Relaxed structures: amorphous SiO2/HfO2 with an oxide layer of 75% Bi and 25% B

Each slab has the added oxide between SiO2 below and HfO2 above. Learned potentials melted, quenched and relaxed it. DFT then relaxed only its middle, for up to 12 steps.

A slab (B2Bi6Hf24O108Si24), relaxed in r2SCAN:
164
Lattice="10.5 0 0 0 10.5 0 0 0 30" pbc="T T F"
O 0.8 4.905 5.511
O 2.121 7.28 5.495
O 3.674 9.359 5.8
O 4.831 1.484 5.904
O 0.813 2.128 5.856
O 10.127 7.461 5.866
O 3.021 3.514 5.972
Si 0.868 6.426 6.079
O 6.137 9.443 6.135
Si 1.425 3.586 6.259
O 0.05 10.174 6.269
Si 4.831 10.38 6.379
Si 3.241 7.932 6.467
O 5.405 4.219 6.645
Si 4.372 2.923 6.66
O 4.287 6.705 6.651
Si 9.913 8.779 6.819
O 6.742 6.724 6.888
Si 0.687 0.964 7.006
O 8.355 8.876 7.049
Si 6.857 8.357 7.131
Si 5.452 5.758 7.258
O 2.126 0.716 7.749
O 1.055 6.288 7.697
O 1.073 3.748 7.835
O 2.691 8.242 7.984
O 4.603 10.493 7.971
O 10.264 1.556 8.23
O 4.023 2.496 8.203
O 0.096 8.623 8.282
Si 3.498 0.993 8.601
Si 1.317 7.613 8.587
O 6.269 8.581 8.617
O 5.309 5.519 8.865
Si 0.381 2.865 8.989
O 9.826 3.741 9.794
Si 6.283 9.353 10.044
O 5.963 0.46 10.066
O 3.342 0.607 10.12
Si 5.956 4.795 10.129
O 7.567 4.796 10.075
O 1.367 2.257 10.208
O 5.497 3.24 10.184
O 1.383 7.662 10.227
O 7.818 2.22 10.69
O 7.781 9.329 10.653
Si 6.235 1.898 10.758
Si 8.547 3.692 10.766
Si 2.082 1.038 11.037
O 5.349 8.422 11.03
O 1.107 10.241 11.159
O 5.526 5.684 11.411
Si 0.906 8.634 11.465
O 9.82 8.355 11.821
Si 5.753 7.179 12.02
Si 8.253 8.725 12.07
O 5.644 1.888 12.264
O 8.822 3.996 12.314
O 7.349 7.38 12.345
O 2.886 1.394 12.418
O 1.597 8.325 12.906
Si 4.372 1.355 13.143
O 4.875 7.149 13.35
O 8.132 9.726 13.339
O 4.909 10.422 13.693
Bi 7.447 4.067 13.902
O 4.372 2.34 14.421
Bi 0.077 8.601 14.396
O 9.923 6.662 14.504
O 7.78 2.077 14.591
B 4.523 6.699 14.617
O 3.362 6 14.783
Bi 6.953 0.139 14.943
O 9.131 4.298 15.242
Bi 3.474 9.158 15.159
O 2.618 0.603 15.432
O 5.201 7.211 15.676
Si 3.523 1.936 15.784
Si 9.674 5.773 15.842
O 2.607 3.241 15.979
O 1.485 8.533 15.98
O 6.685 3.816 16.439
Hf 2.65 5.14 16.425
Hf 8.506 2.721 16.622
O 0.611 5.576 16.615
O 8.507 6.32 16.787
O 8.105 0.78 16.898
O 4.613 1.523 16.927
O 10.491 2.568 17.041
O 4.667 5.072 17.07
O 4.346 9.183 17.157
B 5.955 4.608 17.26
Bi 0.853 10.262 17.392
Hf 4.745 7.269 17.778
O 2.181 1.461 17.89
O 2.703 6.581 17.952
Si 1.149 2.68 18.144
O 2 4.09 18.417
O 6.579 7.805 18.429
O 6.494 5.071 18.464
Hf 4.097 0.506 18.607
O 8.236 2.785 18.583
O 9.926 7.488 18.715
O 2.427 9.676 18.725
Hf 8.119 6.357 18.827
O 9.679 4.932 18.919
O 9.69 10.186 18.938
O 6.125 0.037 19.015
Hf 0.884 6.058 18.958
Hf 8.017 0.773 19.142
O 0.585 2.407 19.658
O 3.875 2.11 19.826
O 4.422 7.711 19.794
Bi 6.247 3.455 20.245
Hf 6.225 8.784 20.269
Hf 9.495 3.492 20.363
Hf 2.761 3.607 20.43
O 1.184 7.385 20.431
Hf 9.805 8.738 20.383
O 7.988 7.544 20.482
Hf 2.68 8.721 20.471
O 8.101 2.045 20.795
O 4.314 4.719 20.796
O 0.985 4.766 20.794
O 7.863 4.819 20.774
O 4.36 10.004 20.809
O 7.954 9.975 20.805
O 0.951 9.895 20.95
O 2.673 3.592 22.485
O 6.17 3.594 22.487
O 9.672 3.589 22.489
O 2.673 8.841 22.501
O 6.171 8.842 22.501
O 9.672 8.838 22.499
O 2.673 0.867 22.688
O 6.176 0.867 22.69
O 9.673 0.861 22.693
O 2.672 6.119 22.686
O 6.178 6.119 22.69
O 9.675 6.117 22.686
Hf 0.923 5.004 22.971
Hf 4.424 5.007 22.971
Hf 7.925 5.005 22.974
Hf 0.924 10.252 22.984
Hf 4.423 10.254 22.984
Hf 7.922 10.252 22.986
Hf 2.674 2.343 24.07
Hf 6.174 2.342 24.071
Hf 9.674 2.338 24.073
Hf 2.674 7.585 24.08
Hf 6.175 7.588 24.082
Hf 9.675 7.585 24.08
O 0.926 3.633 24.441
O 4.42 3.635 24.441
O 7.919 3.631 24.443
O 0.924 1.194 24.502
O 4.424 1.196 24.501
O 7.924 1.193 24.506
O 0.923 6.439 24.502
O 4.423 6.44 24.5
O 7.929 6.438 24.504
O 0.924 8.88 24.456
O 4.422 8.88 24.456
O 7.919 8.879 24.457

A slab (B2Bi6Hf24O108Si24), relaxed in r2SCAN:
164
Lattice="10.5 0 0 0 10.5 0 0 0 29" pbc="T T F"
O 8.537 1.519 5.065
O 7.627 9.33 5.102
O 7.318 6.586 5.167
O 8.149 4.062 5.34
O 9.685 7.836 5.298
O 0.241 3.421 5.408
O 1.026 5.926 5.572
Si 9.214 2.897 5.725
O 5.529 4.662 5.712
Si 8.112 7.9 5.732
Si 7.677 0.293 5.796
Si 7.079 5.138 5.902
O 2.837 4.144 5.96
O 6.146 0.677 6.23
Si 1.261 4.443 6.209
Si 0.442 7.311 6.15
O 1.574 8.473 6.416
Si 4.309 4.074 6.638
O 4.557 2.524 6.95
O 8.451 0.153 7.214
O 9.367 2.627 7.322
O 7.882 7.853 7.353
Si 5.653 1.527 7.549
O 7.405 5.312 7.494
O 10.353 6.924 7.601
O 3.285 7.091 7.714
O 0.984 4.418 7.829
Si 2.449 8.462 7.8
Si 8.473 1.536 8.082
O 4.376 4.827 8.073
O 3.362 9.729 8.148
O 7.002 2.208 8.152
Si 7.291 6.694 8.342
O 5.745 7.101 8.49
Si 4.351 6.326 8.648
O 5.112 0.806 8.887
O 1.445 8.383 9.058
Si 0.332 7.221 9.153
Si 0.907 4.355 9.399
Si 3.928 10.386 9.512
O 9.049 1.335 9.576
O 0.991 5.899 9.822
O 7.758 6.146 9.786
O 2.077 3.368 9.913
O 9.992 3.755 9.876
O 2.798 0.798 10.238
O 3.958 6.646 10.196
O 9.742 7.8 10.18
Bi 6.992 4.155 10.348
O 4.528 9.243 10.477
Si 9.614 2.398 10.704
Si 2.097 2.087 10.929
O 4.997 4.154 11.179
O 0.52 1.812 11.329
Si 4.433 7.805 11.27
O 8.389 2.908 11.632
O 5.887 7.274 11.848
Si 9.784 7.71 11.798
O 3.03 2.575 12.16
Si 3.791 4.027 12.262
O 2.627 5.18 12.281
O 0.619 6.988 12.302
O 8.475 6.926 12.374
O 9.731 9.249 12.355
O 3.514 7.993 12.566
Si 7.06 7.479 12.953
Si 1.333 5.779 13.124
O 7.218 9.094 13.165
O 0.275 4.635 13.426
Si 8.712 9.661 13.538
O 4.503 4.223 13.703
O 8.577 0.71 13.903
Bi 4.044 6.891 14.339
O 6.755 6.769 14.377
O 1.951 6.454 14.488
Bi 9.492 3.401 14.573
O 1.471 10.325 14.721
B 1.184 1.047 14.831
O 9.163 8.745 14.847
O 0.954 2.273 14.974
O 6.868 3.871 14.983
Si 5.233 3.704 15.055
O 4.742 2.23 15.366
Bi 7.179 0.991 15.562
O 3.566 8.303 15.865
B 8.28 8.572 15.908
Bi 1.45 8.459 15.98
O 4.962 4.937 16.127
Hf 7.13 5.639 16.14
O 9.088 4.852 16.152
O 7.444 9.538 16.317
O 8.901 1.825 16.391
O 8.374 7.423 16.671
Bi 3.75 1.52 17.301
O 2.276 9.548 17.624
O 2.797 3.464 17.731
O 5.573 6.854 17.763
O 2.977 6.496 17.932
O 5.279 2.942 17.989
O 0.217 3.111 17.984
O 7.268 4.961 18.008
O 0.29 6.612 17.975
O 5.029 10.072 17.972
Hf 4.015 8.3 18.13
O 10.204 10.024 18.124
Hf 4.184 4.845 18.194
Hf 9.433 1.515 18.333
Hf 9.443 4.798 18.27
Hf 9.412 8.104 18.501
O 7.514 1.027 18.697
O 8.56 3.204 19.247
O 2.567 1.264 19.292
O 7.679 8.63 19.278
O 8.67 6.38 19.373
Hf 6.593 2.955 19.487
Hf 1.622 3.128 19.476
Hf 6.699 6.658 19.467
Hf 1.427 10.06 19.477
Hf 6.314 10.121 19.496
Hf 1.647 6.521 19.556
O 2.69 8.351 19.73
O 2.831 4.813 19.822
O 5.544 4.857 19.909
O 0.15 1.313 20.014
O 0.271 4.824 19.965
O 0.183 8.297 20.049
O 5.294 8.254 19.952
O 5.446 1.373 20.112
O 1.365 3.07 21.673
O 6.613 3.075 21.653
O 1.364 6.575 21.676
O 6.611 6.579 21.655
O 1.365 10.077 21.675
O 6.611 10.086 21.651
O 4.084 3.077 21.857
O 9.338 3.072 21.861
O 4.081 6.579 21.853
O 9.338 6.576 21.863
O 4.082 10.078 21.855
O 9.338 10.075 21.859
Hf 5.201 1.328 22.136
Hf 5.2 4.828 22.136
Hf 5.199 8.33 22.134
Hf 10.456 1.324 22.155
Hf 10.453 4.824 22.158
Hf 10.454 8.326 22.158
Hf 7.861 3.073 23.242
Hf 7.861 6.576 23.242
Hf 7.861 10.077 23.24
Hf 2.62 3.074 23.255
Hf 2.62 6.576 23.256
Hf 2.62 10.076 23.256
O 1.325 1.328 23.633
O 6.569 1.333 23.612
O 1.323 4.825 23.632
O 6.568 4.83 23.609
O 1.324 8.327 23.633
O 6.569 8.335 23.605
O 3.769 1.325 23.673
O 9.011 1.323 23.674
O 3.767 4.828 23.671
O 9.007 4.823 23.673
O 3.768 8.326 23.672
O 9.008 8.327 23.675

A slab (B2Bi6Hf24O108Si24), relaxed in r2SCAN:
164
Lattice="10.5 0 0 0 10.5 0 0 0 29" pbc="T T F"
O 0.289 7.352 5.054
O 8.168 8.371 5.053
O 7.539 0.433 5.213
O 5.524 9.154 5.184
O 8.546 5.795 5.262
O 2.95 8.216 5.259
O 7.878 3.098 5.588
Si 9.219 7.242 5.587
Si 7.068 9.426 5.654
O 3.415 0.221 5.915
Si 4.06 9.236 5.914
O 9.895 1.526 5.981
O 10.325 4.081 5.959
Si 1.636 7.568 5.981
Si 8.265 1.59 6.09
O 1.94 2.366 6.108
Si 8.732 4.411 6.081
Si 0.412 2.685 6.524
O 2.099 6.208 6.754
Si 2.875 1.327 6.959
O 9.375 7.399 7.205
O 1.203 8.597 7.171
O 7.112 9.356 7.286
O 4.313 8.902 7.465
O 4.19 2.051 7.605
O 8.316 4.594 7.625
O 7.849 1.303 7.669
O 9.588 9.929 7.918
Si 10.303 8.498 7.968
O 1.874 0.763 8.149
O 0.317 2.795 8.153
O 5.764 4.244 8.154
O 3.12 4.274 8.179
Si 2.657 5.803 8.228
Si 8.041 10.284 8.254
Si 4.426 3.384 8.507
O 3.954 6.67 8.684
Si 7.242 4.489 8.825
Si 4.233 8.241 8.933
Si 0.919 1.646 9.146
O 1.476 5.935 9.302
O 10.374 8.039 9.492
O 7.439 5.82 9.784
O 5.582 8.55 9.778
O 7.545 10.229 9.764
O 7.528 3.249 9.853
O 3.051 8.764 9.888
O 10.213 0.98 10.022
O 4.517 3.02 10.074
O 1.972 2.055 10.313
Si 0.553 6.805 10.284
Si 6.205 9.804 10.58
O 5.164 0.537 10.692
O 9.923 5.792 10.828
Si 8.344 5.947 11.152
Si 4.822 2.011 11.287
O 1.41 7.506 11.438
Si 7.563 3.133 11.471
Si 2.6 8.628 11.457
Si 9.817 0.946 11.623
Si 2.089 1.263 11.742
O 2.163 10.158 11.753
O 8.628 2.013 11.919
O 8.226 7.37 11.92
O 9.356 9.92 11.939
O 6.112 2.641 12.06
O 7.911 4.632 12.053
O 6.736 9.459 12.063
O 3.523 1.868 12.289
O 0.632 1.505 12.438
Si 8.211 8.902 12.486
O 3.615 8.084 12.574
Bi 2.928 6.612 14.027
O 1.02 7.318 14.022
O 8.261 8.903 14.104
O 9.443 0.411 14.743
O 5.916 6.723 14.845
B 8.562 9.962 15.023
Bi 6.234 4.7 15.066
Bi 5.74 8.681 15.53
O 3.445 7.946 15.584
O 1.093 2.286 15.671
Bi 10.488 7.334 15.811
Bi 9.584 2.239 16
B 2.824 9.102 16.082
Bi 3.036 2.236 16.25
O 4.48 4.48 16.226
O 7.824 9.875 16.172
O 7.913 4.804 16.252
O 1.023 5.639 16.315
O 1.463 9.225 16.273
O 3.8 10.084 16.298
O 5.987 8.743 17.739
O 9.655 0.972 17.858
O 2.628 3.546 17.89
O 9.769 3.602 17.948
O 2.654 0.982 18.058
O 6.244 3.54 18.09
O 6.173 6.055 18.089
O 9.727 8.922 18.063
O 6.168 0.772 18.159
O 2.789 6.058 18.244
O 9.656 6.162 18.151
Hf 4.497 4.799 18.28
Hf 7.929 4.806 18.297
Hf 0.949 4.958 18.266
O 2.734 8.92 18.345
Hf 7.92 10.064 18.268
Hf 0.964 9.944 18.397
Hf 4.433 10.049 18.464
Hf 6.22 2.217 19.6
Hf 9.723 2.25 19.595
Hf 6.168 7.372 19.601
Hf 9.644 7.488 19.641
Hf 2.649 2.274 19.669
Hf 2.739 7.418 19.692
O 7.827 8.602 19.659
O 4.396 3.337 19.755
O 8.012 3.334 19.814
O 0.955 3.383 19.817
O 0.905 8.574 19.885
O 4.566 8.606 19.902
O 0.901 0.796 19.997
O 8.04 0.793 19.98
O 0.928 6.081 20.038
O 4.382 0.825 20.072
O 4.499 6.055 20.095
O 7.919 6.077 20.064
O 2.697 1.948 21.742
O 6.193 1.945 21.741
O 9.697 1.943 21.741
O 2.689 7.197 21.736
O 6.196 7.194 21.738
O 9.698 7.194 21.738
O 2.695 4.67 21.932
O 6.197 4.668 21.932
O 9.696 4.665 21.928
O 2.696 9.922 21.933
O 6.196 9.918 21.93
O 9.696 9.918 21.93
Hf 0.947 0.538 22.224
Hf 4.447 0.539 22.225
Hf 7.947 0.536 22.223
Hf 0.945 5.788 22.221
Hf 4.446 5.786 22.22
Hf 7.947 5.785 22.221
Hf 2.695 3.203 23.325
Hf 6.196 3.201 23.324
Hf 9.696 3.201 23.323
Hf 2.694 8.451 23.321
Hf 6.195 8.451 23.32
Hf 9.696 8.45 23.321
O 0.946 1.91 23.696
O 4.447 1.911 23.697
O 7.945 1.909 23.692
O 0.944 4.352 23.75
O 4.445 4.353 23.75
O 0.945 7.159 23.694
O 4.442 7.161 23.688
O 7.947 7.159 23.691
O 4.446 9.601 23.75
O 7.945 9.6 23.75
O 7.947 4.352 23.751
O 0.945 9.601 23.75

A slab (B2Bi6Hf24O108Si24), relaxed in r2SCAN:
164
Lattice="10.5 0 0 0 10.5 0 0 0 30" pbc="T T F"
O 8.62 4.161 5.484
O 0.747 5.16 5.642
O 5.714 4.137 5.676
O 2.702 7.331 5.769
O 5.277 7.773 5.955
O 3.892 2.138 6.104
O 7.341 6.293 6.093
Si 7.195 4.681 6.154
Si 10.064 4.243 6.303
O 3.81 9.864 6.281
O 3.202 4.806 6.392
Si 2.022 5.938 6.359
Si 4.367 3.67 6.526
Si 3.845 8.242 6.523
O 0.061 2.708 6.652
O 7.486 8.92 6.742
Si 6.628 7.547 6.809
O 9.301 0.423 6.922
Si 3.911 0.792 7.062
Si 8.727 9.537 7.573
O 7.202 4.192 7.692
O 1.394 6.51 7.741
O 9.757 8.275 7.655
Si 9.943 1.676 7.777
O 9.688 4.899 7.755
O 2.667 0.768 8.072
O 5.21 1.019 8.058
O 4.679 3.568 8.116
O 3.847 7.892 8.127
O 6.277 7.185 8.376
Si 0.535 7.675 8.462
Si 8.517 4.153 8.612
O 8.979 2.593 8.728
O 1.433 8.998 8.705
O 0.371 0.977 8.908
Si 5.148 2.332 9.044
O 8.257 10.079 9.023
Si 1.675 0.043 9.109
Si 4.896 7.31 9.234
O 6.546 2.584 9.819
O 10.466 7.05 9.826
O 8.25 4.997 9.923
O 4.279 5.947 9.891
O 4.048 2.234 10.224
O 5.053 8.368 10.452
O 2.326 0.092 10.564
Si 8.421 9.947 10.688
O 1.841 5.716 11.106
O 9.993 10.006 11.121
O 7.669 0.756 11.332
Si 7.049 2.245 11.334
Si 3.446 5.677 11.268
Si 0.457 6.554 11.272
Si 8.361 4.991 11.529
O 7.929 8.572 11.454
Si 4.192 2.669 11.775
O 8.078 3.401 11.868
O 3.853 4.251 11.926
O 9.888 5.475 11.864
Si 4.652 8.297 12.027
Si 2.692 0.192 12.12
O 7.299 6.074 12.076
O 0.653 7.88 12.175
O 5.71 2.35 12.268
O 3.783 6.93 12.251
Si 0.102 9.399 12.529
O 3.866 9.631 12.46
O 3.148 1.7 12.556
Si 7.414 7.601 12.716
O 5.912 8.168 12.995
O 1.39 10.307 12.957
Bi 0.131 3.202 13.731
O 9.585 9.539 13.727
O 8.089 7.427 14.151
O 9.052 4.412 14.295
O 1.617 4.516 14.537
Bi 2.249 6.511 14.898
O 0.375 7.154 14.856
Hf 9.461 8.42 15.427
O 0.207 2.29 15.571
Bi 8.069 5.092 15.953
O 0.408 9.499 16.407
O 8.058 9.43 16.542
Bi 1.106 3.781 16.798
O 9.044 6.779 16.832
O 2.314 6.211 16.949
Bi 4.003 9.381 16.963
O 2.286 0.358 17.106
O 5.912 10.28 17.122
O 9.45 4.155 17.297
B 6.999 9.361 17.344
B 1.072 10.172 17.308
Bi 9.029 1.761 18.107
O 6.811 8.355 18.32
O 7.107 2.782 18.432
O 0.838 2.451 18.617
O 4.073 7.826 18.555
O 0.7 10.29 18.677
O 4.02 2.409 18.775
O 7.481 5.542 18.825
Hf 9.508 6.306 18.781
O 0.614 7.599 18.761
O 0.717 5.1 18.87
O 4.184 5.297 18.889
O 4.046 10.384 18.874
O 7.604 0.284 19.011
Hf 2.347 6.449 18.991
Hf 5.792 1.302 19.145
Hf 2.364 1.216 19.205
Hf 5.773 6.583 19.187
O 9.217 2.689 20.061
O 9.054 7.854 20.063
Hf 7.519 3.934 20.216
Hf 0.543 3.727 20.34
Hf 4.053 3.835 20.326
Hf 0.443 8.989 20.278
Hf 7.598 9.248 20.312
Hf 4.04 9.018 20.414
O 2.354 7.907 20.497
O 5.837 2.691 20.603
O 2.31 2.652 20.66
O 9.334 5.131 20.695
O 2.358 5.178 20.747
O 5.789 7.901 20.65
O 5.833 5.211 20.781
O 9.373 10.237 20.849
O 2.287 10.42 20.785
O 5.754 10.463 20.767
O 0.562 4.003 22.435
O 4.06 4.008 22.433
O 7.569 4.003 22.435
O 0.565 9.252 22.443
O 4.064 9.256 22.44
O 7.573 9.251 22.444
O 0.56 1.28 22.638
O 4.062 1.282 22.632
O 7.565 1.278 22.637
O 0.563 6.53 22.636
O 4.065 6.534 22.628
O 7.565 6.531 22.632
Hf 2.311 0.168 22.925
Hf 5.812 0.169 22.924
Hf 9.314 0.166 22.929
Hf 2.314 5.42 22.916
Hf 5.813 5.421 22.916
Hf 9.314 5.418 22.921
Hf 0.561 2.757 24.023
Hf 4.061 2.758 24.017
Hf 7.563 2.755 24.021
Hf 0.565 8.003 24.027
Hf 4.066 8.004 24.022
Hf 7.567 8.002 24.026
O 2.312 1.612 24.447
O 5.81 1.611 24.445
O 2.311 4.053 24.391
O 5.81 4.051 24.387
O 9.312 4.051 24.396
O 2.318 6.857 24.444
O 5.814 6.858 24.443
O 9.313 6.856 24.448
O 2.313 9.3 24.399
O 5.816 9.3 24.396
O 9.317 9.298 24.405
O 9.311 1.609 24.451

A slab (B2Bi6Hf24O108Si24), relaxed in r2SCAN:
164
Lattice="10.5 0 0 0 10.5 0 0 0 29" pbc="T T F"
O 6.755 5.609 5.117
O 3.919 6.022 5.107
O 9.316 6.219 5.125
O 10.026 8.776 5.124
O 8.464 3.611 5.292
O 1.366 6.71 5.29
O 8.96 0.891 5.506
Si 8.218 5.173 5.691
Si 10.4 7.28 5.692
O 2.693 2.35 5.804
Si 5.292 5.45 5.791
O 5.055 3.831 5.858
O 0.951 0.298 5.971
Si 9.948 10.167 5.974
Si 2.692 6.386 6.142
Si 8.991 2.382 6.211
O 4.995 1.237 6.499
Si 4.161 2.634 6.476
O 0.071 2.704 6.483
Si 1.38 1.749 6.57
O 3.12 7.67 7.036
O 5.299 9.043 7.11
O 2.547 5.173 7.235
O 5.401 6.365 7.158
O 8.339 5.241 7.31
O 10.437 7.407 7.322
O 9.418 9.768 7.472
Si 5.199 0.071 7.625
O 8.08 2.36 7.565
Si 4.609 7.704 7.693
O 3.86 3.095 7.998
O 1.715 1.569 8.133
O 6.625 0.3 8.332
Si 9.597 8.398 8.322
O 3.906 0.121 8.603
Si 3.162 4.442 8.563
O 8.208 7.57 8.591
Si 7.571 1.501 8.818
Si 8.342 5.941 8.751
Si 2.664 0.878 9.293
O 4.491 7.829 9.266
O 4.41 5.07 9.383
O 6.934 5.569 9.464
O 8.933 1.064 9.573
O 6.52 2.408 9.663
O 2.02 4.269 9.691
O 10.265 8.63 9.752
O 9.418 5.452 9.883
O 1.342 0.144 10.044
Bi 0.098 1.95 10.395
Si 5.666 5.322 10.381
O 3.149 1.512 10.678
O 2.59 6.644 10.769
Si 3.966 7.518 10.77
Si 2.186 5.109 11.139
Si 6.355 2.542 11.267
O 5.188 6.561 11.344
O 6.037 4.13 11.438
Si 10.033 8.757 11.375
Si 9.713 5.698 11.513
O 3.721 8.893 11.519
O 0.685 5.069 11.711
O 8.732 9.744 11.655
O 7.735 1.901 11.787
O 9.606 7.267 11.84
Hf 2.499 10.421 11.97
O 5.279 1.73 12.1
O 3.214 4.399 12.113
O 0.831 9.278 12.163
Si 8.413 0.604 12.489
O 9.928 1.34 12.479
O 8.799 4.908 12.583
O 1.609 1.313 13.209
B 4.542 1.599 13.255
O 3.959 0.354 13.411
B 0.327 1.301 13.586
Bi 4.562 4.652 13.723
O 7.789 0.314 13.912
O 4.409 2.573 14.181
Si 8.908 4.75 14.256
O 8.156 3.357 14.641
Bi 5.495 9.229 14.602
O 10.451 4.727 14.727
O 10.354 1.208 14.828
O 4.109 7.741 14.919
O 3.061 5.174 15.011
O 8.161 6.005 14.955
Bi 8.425 1.52 15.661
Bi 2.53 0.497 15.801
Hf 1.389 4.702 16.093
O 1.145 9.353 16.089
O 6.764 8.585 16.215
O 1.619 2.735 16.274
O 4.786 10.294 16.356
Hf 3.848 6.617 16.546
O 1.567 6.78 16.505
O 5.73 5.974 16.58
Hf 7.595 6.797 16.68
Si 0.703 8.081 16.957
O 9.572 7.752 17.097
O 3.124 4.898 17.551
O 9.681 1.411 17.716
O 2.408 0.873 17.859
O 0.234 4.316 17.87
O 4.014 8.062 17.996
Hf 5.919 9.407 18.008
Hf 0.918 2.36 18.139
O 7.957 5.334 18.069
O 7.099 0.45 18.357
Bi 6.041 4.003 18.37
O 7.393 8.072 18.625
O 0.939 8.31 18.569
Hf 9.325 8.129 19.24
Hf 9.283 4.538 19.34
Hf 8.598 1.212 19.422
O 7.717 3.119 19.429
Hf 3.19 4.713 19.549
O 5.087 5.514 19.526
Hf 3.473 1.057 19.576
O 2.271 2.831 19.571
Hf 2.771 8.292 19.602
O 4.857 9.948 19.727
O 4.832 2.742 19.847
O 10.162 2.719 19.906
O 9.925 6.348 19.943
O 9.646 9.961 19.875
O 2.326 6.379 19.976
O 2.232 10.085 20.144
O 3.704 1.099 21.568
O 8.954 1.104 21.566
O 3.708 4.6 21.568
O 8.957 4.605 21.567
O 3.709 8.105 21.571
O 8.961 8.097 21.569
O 0.979 1.099 21.761
O 6.228 1.1 21.765
O 0.982 4.6 21.764
O 6.232 4.601 21.762
O 0.987 8.099 21.762
O 6.235 8.098 21.764
Hf 10.365 2.85 22.049
Hf 10.367 9.848 22.048
Hf 5.114 2.85 22.052
Hf 5.118 6.349 22.052
Hf 10.367 6.35 22.052
Hf 5.115 9.848 22.053
Hf 7.699 1.1 23.15
Hf 2.45 1.098 23.151
Hf 2.45 4.597 23.152
Hf 7.702 4.6 23.151
Hf 2.453 8.098 23.153
Hf 7.704 8.098 23.152
O 3.741 2.849 23.52
O 8.992 2.852 23.518
O 3.745 6.347 23.521
O 8.995 6.349 23.524
O 3.745 9.85 23.526
O 8.994 9.852 23.516
O 1.301 2.847 23.578
O 6.551 2.851 23.579
O 1.304 6.35 23.582
O 6.555 6.349 23.581
O 1.302 9.847 23.578
O 6.553 9.848 23.579

A slab (B2Bi6Hf24O108Si24), relaxed in r2SCAN:
164
Lattice="10.5 0 0 0 10.5 0 0 0 29" pbc="T T F"
O 10.09 9.16 5.006
O 9.346 1.275 5.09
O 10.116 6.56 5.075
O 9.196 4.045 5.222
O 2.081 8.043 5.315
Si 0.441 7.893 5.587
O 7.469 5.895 5.756
Si 9.2 10.285 5.782
Si 9.087 5.543 5.867
O 4.703 9.292 5.906
O 7.614 9.796 5.878
Si 9.341 2.633 6.011
O 5.853 1.203 6.072
O 4.55 5.86 6.063
Si 3.198 8.731 6.388
Si 6.062 10.117 6.417
O 5.995 3.833 6.533
Si 6.083 5.442 6.529
O 0.166 2.857 6.913
Si 6.465 2.39 7.015
O 8.076 2.392 6.991
O 2.293 9.936 6.982
O 0.282 7.858 7.229
O 10.027 10.475 7.187
O 1.754 5.787 7.33
Si 3.392 6.002 7.264
O 9.614 5.577 7.444
O 3.493 7.612 7.54
Si 1.002 10.329 7.882
O 6.267 6.156 7.972
Si 0.398 6.431 8.039
O 6.15 9.936 8.034
O 3.85 4.76 8.234
O 1.461 1.271 8.463
O 6.029 2.026 8.533
Si 0.568 2.601 8.455
O 1.499 3.751 9.096
Si 6.255 0.566 9.245
O 0.858 9.423 9.201
O 9.732 2.371 9.347
Si 6.148 7.08 9.256
Si 3.009 4.196 9.497
O 0.345 6.558 9.657
O 7.767 0.542 9.87
O 7.602 7.159 9.927
O 4.911 7.614 9.947
O 5.066 0.29 10.287
O 3.786 3.016 10.277
O 2.964 5.493 10.437
Si 9.024 1.423 10.464
Si 0.931 9.861 10.751
O 10.225 0.45 11.047
O 2.449 10.317 11.096
O 7.491 4.958 11.309
Si 0.29 6.932 11.271
Si 7.737 6.548 11.45
Si 4.015 0.023 11.51
O 8.373 2.433 11.55
O 0.656 8.484 11.555
Si 4.224 2.932 11.854
O 9.285 6.754 11.87
O 5.814 3.142 12.005
Si 2.886 5.601 12.044
Si 7.369 3.563 12.136
O 1.303 6.042 12.21
O 6.583 7.253 12.346
O 4.596 9.264 12.338
O 3.943 1.419 12.374
O 3.342 4.112 12.598
O 3.896 6.72 12.58
Si 5.095 7.794 12.836
O 7.743 3.911 13.671
O 5.195 7.828 14.452
O 8.002 1.722 14.555
O 6.958 9.379 14.718
B 7.732 3.029 14.784
O 1.982 5.789 15.299
B 6.098 8.488 15.281
Bi 1.31 7.78 15.396
O 7.433 3.576 15.986
Bi 7.604 0.339 16.125
O 5.249 5.305 16.079
Bi 7.232 5.76 16.061
Bi 0.667 0.988 16.246
O 9.599 10.139 16.319
Bi 0.513 4.682 16.642
O 6.149 8.113 16.592
O 9.981 2.578 16.707
O 10.186 7.258 16.656
O 2.884 7.805 16.712
O 2.393 3.656 16.762
Hf 3.494 5.526 16.864
O 7.706 6.566 18.139
O 1.73 6.024 18.188
O 1.028 1.22 18.323
O 4.194 1.483 18.408
O 4.424 6.681 18.422
Hf 9.572 8.019 18.431
O 8.053 1.347 18.461
Bi 6.156 2.7 18.539
O 8.151 4.021 18.543
O 4.147 4.204 18.482
O 7.887 9.167 18.495
O 0.918 8.953 18.552
O 4.399 9.214 18.644
O 0.779 3.808 18.745
Hf 6.115 8.005 18.704
Hf 2.66 2.719 18.815
Hf 2.74 7.954 18.808
Hf 9.589 2.625 18.906
O 9.794 6.479 19.726
Hf 4.359 0.178 20.045
Hf 7.952 5.355 19.991
Hf 7.918 0.039 20.062
Hf 1.017 5.338 20.083
Hf 4.46 5.415 20.105
Hf 0.914 10.471 20.062
O 6.147 1.226 20.16
O 6.218 6.555 20.202
O 9.746 1.216 20.334
O 2.565 1.273 20.323
O 6.156 4.027 20.407
O 2.697 6.58 20.387
O 9.642 9.183 20.426
O 2.676 3.977 20.507
O 6.214 9.226 20.474
O 2.637 9.252 20.498
O 9.626 4.023 20.575
O 0.908 5.125 22.168
O 4.424 5.121 22.169
O 7.913 5.127 22.17
O 0.914 10.377 22.17
O 4.425 10.372 22.175
O 7.925 10.376 22.172
O 0.914 2.601 22.361
O 4.417 2.595 22.359
O 7.914 2.6 22.363
O 4.422 7.848 22.362
O 7.92 7.849 22.368
O 0.919 7.851 22.357
Hf 2.665 3.714 22.649
Hf 6.166 3.718 22.653
Hf 9.663 3.719 22.651
Hf 2.67 8.967 22.654
Hf 6.173 8.967 22.657
Hf 9.67 8.971 22.654
Hf 0.916 6.384 23.748
Hf 0.915 1.134 23.753
Hf 4.418 1.133 23.754
Hf 7.917 1.133 23.754
Hf 4.419 6.381 23.751
Hf 7.919 6.381 23.755
O 2.666 5.092 24.113
O 6.168 5.092 24.127
O 9.664 5.093 24.123
O 2.667 10.342 24.121
O 6.174 10.343 24.125
O 9.67 10.343 24.128
O 2.666 2.283 24.179
O 6.163 2.284 24.183
O 9.665 2.285 24.181
O 2.667 7.531 24.179
O 6.167 7.533 24.184
O 9.673 7.534 24.181
